Relaxed surfaces of Cs2CaO2 (Ibam)

Miller indices refer to the conventional cell with roughly a = 6.9 Å, b = 11.7 Å, c = 6.2 Å. A slab's termination, or an adsorbate's site, needn't be the most stable one. Unless it was free, the lattice is the bulk crystal's, which may come from another functional.

A (211) slab (8 Ca, 16 Cs and 16 O atoms), relaxed in r2SCAN+rVV10 with the first 20 atoms held:
40
Lattice="7.3602 0 0 1.0534 11.5805 0 0 0 26.3214" pbc="T T F"
Ca 2.065 3.749 11.045
O 4.14 4.651 11.011
Cs 6.648 7.063 11.474
Cs 1.377 9.95 11.5
O 1.724 1.586 11.618
O 3.782 8.411 11.882
Cs 4.128 0.046 12
Cs 6.218 2.934 12.026
O 1.366 5.345 12.488
Ca 3.441 6.248 12.455
O 6.893 9.65 13.833
Ca 4.817 8.747 13.866
Cs 0.987 0.481 14.295
Cs 3.076 3.368 14.322
O 4.477 6.584 14.439
O 5.481 1.829 14.703
Cs 6.881 5.045 14.821
Cs 1.611 7.932 14.848
O 4.118 10.344 15.31
Ca 6.194 11.246 15.277
Cs 3.619 1.435 8.316
Ca 7.951 10.273 8.314
O 2.557 11.178 8.573
Cs 5.78 4.745 8.673
Cs 1.949 6.274 8.757
O 7.512 8.274 8.996
O 0.772 3.547 9.239
Cs 4.504 9.15 9.246
O 5.899 0.28 9.489
Ca 0.562 1.322 9.657
Ca 6.643 2.093 16.664
O 1.306 3.135 16.832
Cs 3.754 5.845 17.075
O 7.487 11.448 17.083
O 0.747 6.721 17.325
Cs 6.309 8.721 17.564
Cs 2.478 10.25 17.648
O 5.701 3.817 17.748
Cs 3.585 1.979 18.006
Ca 7.667 4.722 18.008
